Relaxed structures: P-3m1 MgO2H2(0001) on P63/mmc MoTe2(0001)

4 cells of MgO2H2(0001) on 3 of MoTe2(0001), with [2-1-10] along [1-100]; the film is strained by −1.6% and −1.6% in the plane and +0.8% along its normal. The learned potential PET-MAD placed the film on the substrate, for up to three pairs of terminations. DFT then relaxed up to 6 Å on each side of the interface, with the rest of the substrate held and the rest of the film rigid, and the same atoms of each slab alone.

The strained slab of P-3m1 MgO2H2(0001) alone (32 H, 16 Mg and 32 O atoms), relaxed in r2SCAN+rVV10:
80
Lattice="0 6.1415 0 -5.3187 -3.0708 0 0 0 32" pbc="T T F"
H -4.741 -2.475 7.042
H -2.082 -0.94 7.042
H -4.741 0.595 7.042
H -2.082 2.131 7.042
O -4.745 -2.473 7.997
O -2.085 -0.937 7.997
O -4.745 0.598 7.997
O -2.085 2.134 7.997
Mg -2.972 0.598 9.04
Mg -0.312 2.134 9.04
Mg -2.972 3.669 9.04
Mg -0.312 5.204 9.04
O -3.858 -0.937 10.094
O -1.199 0.598 10.094
O -3.858 2.134 10.094
O -1.199 3.669 10.094
H -3.859 -0.938 11.054
H -1.199 0.598 11.054
H -3.859 2.133 11.055
H -1.199 3.669 11.055
H -4.747 -2.473 11.683
H -2.087 -0.937 11.683
H -4.747 0.598 11.683
H -2.087 2.133 11.683
O -4.749 -2.472 12.643
O -2.089 -0.937 12.643
O -4.749 0.598 12.643
O -2.089 2.134 12.643
Mg -2.975 0.598 13.694
Mg -0.315 2.134 13.694
Mg -2.975 3.669 13.694
Mg -0.315 5.205 13.694
O -3.861 -0.938 14.744
O -1.202 0.597 14.744
O -3.861 2.132 14.744
O -1.202 3.668 14.744
H -3.86 -0.939 15.708
H -1.201 0.596 15.708
H -3.86 2.132 15.708
H -1.201 3.667 15.708
H -4.747 -2.473 16.289
H -2.088 -0.938 16.289
H -4.747 0.598 16.289
H -2.088 2.133 16.289
O -4.749 -2.472 17.253
O -2.089 -0.937 17.253
O -4.749 0.598 17.253
O -2.089 2.134 17.253
Mg -2.975 0.598 18.304
Mg -0.315 2.134 18.304
Mg -2.975 3.669 18.304
Mg -0.315 5.205 18.304
O -3.861 -0.938 19.354
O -1.202 0.597 19.354
O -3.861 2.132 19.354
O -1.202 3.668 19.354
H -3.86 -0.939 20.318
H -1.201 0.596 20.318
H -3.86 2.132 20.318
H -1.201 3.667 20.318
H -4.749 -2.475 20.947
H -2.09 -0.94 20.947
H -4.749 0.596 20.947
H -2.09 2.131 20.947
O -4.746 -2.476 21.905
O -2.086 -0.941 21.905
O -4.746 0.595 21.905
O -2.086 2.13 21.905
Mg -2.973 0.595 22.962
Mg -0.314 2.131 22.962
Mg -2.973 3.666 22.962
Mg -0.314 5.202 22.962
O -3.859 -0.942 23.997
O -1.2 0.594 23.997
O -3.859 2.129 23.997
O -1.2 3.665 23.997
H -3.851 -0.944 24.952
H -1.192 0.592 24.952
H -3.851 2.127 24.952
H -1.192 3.663 24.952
